Relaxed structures from a DFT study of the gas-phase reaction CH3CH2SH + cyclo[OSiH2OSiH2] → CH3CH2SSiH2OSiH2OH; second reactant: a molecular model of a siloxane ring of two Si, surface modeled: silica

They can include metastable forms and fragments. Learned potentials proposed many of the starting structures.

A free molecule (2 C, 10 H, 2 O, 1 S and 2 Si atoms, singlet), relaxed in ωB97X-D3(BJ):
17
pbc="F F F"
C 0 -1.912 0.069
H 0.719 -1.307 0.642
H 0.254 -1.819 -0.998
H 0.138 -2.965 0.363
C -1.434 -1.473 0.333
H -2.147 -2.121 -0.198
H -1.68 -1.532 1.404
S -1.826 0.212 -0.246
Si -0.636 1.374 1.078
H -1.229 2.73 1.059
H -0.701 0.756 2.423
O 0.937 1.437 0.636
Si 1.755 1.408 -0.791
H 2.521 0.138 -0.824
H 2.663 2.573 -0.863
O 0.726 1.532 -2.061
H -0.061 0.971 -2.028
